Relaxed structures: Fm-3m NaI(100) on Fm-3m SnTe(100)

1 cell of NaI(100) on 1 of SnTe(100), with [01-1] along [011]; the film is strained by −0.7% and −0.7% in the plane and +0.5% along its normal. The learned potential PET-MAD placed the film on the substrate, for up to three pairs of terminations. DFT then relaxed up to 6 Å on each side of the interface, with the rest of the substrate held and the rest of the film rigid, and the same atoms of each slab alone.

The interface (6 I, 6 Na, 7 Sn and 7 Te atoms), relaxed in r2SCAN+rVV10:
26
Lattice="4.4811 0 0 0 4.4811 0 0 0 51.84" pbc="T T F"
Te 2.231 2.232 6.771
Sn 0 0.02 6.875
Sn 2.232 2.244 9.793
Te 4.465 4.472 9.858
Sn 0 0 13.092
Te 2.24 2.24 13.092
Te 0 0 16.261
Sn 2.24 2.24 16.261
Sn 0 0 19.43
Te 2.24 2.24 19.43
Te 4.465 0.001 22.607
Sn 2.224 2.242 22.667
Sn 4.477 0.006 25.635
Te 2.229 2.242 25.765
Na 2.205 2.252 29.05
I 4.446 0.012 29.09
Na 4.436 0.018 32.287
I 2.196 2.259 32.274
I 4.427 0.022 35.484
Na 2.186 2.262 35.484
Na 4.427 0.022 38.691
I 2.186 2.262 38.691
I 4.429 0.022 41.857
Na 2.197 2.266 41.925
Na 4.434 0.022 44.964
I 2.192 2.261 45.145

The strained slab of Fm-3m NaI(100) alone (6 I and 6 Na atoms), relaxed in r2SCAN+rVV10:
12
Lattice="4.4811 0 0 0 4.4811 0 0 0 30.24" pbc="T T F"
I 4.414 0.025 7.069
Na 2.177 2.264 7.245
Na 4.412 0.024 10.274
I 2.17 2.268 10.35
I 4.41 0.029 13.51
Na 2.17 2.269 13.51
Na 4.41 0.029 16.718
I 2.17 2.269 16.718
I 4.413 0.029 19.883
Na 2.181 2.273 19.951
Na 4.418 0.029 22.99
I 2.176 2.268 23.171
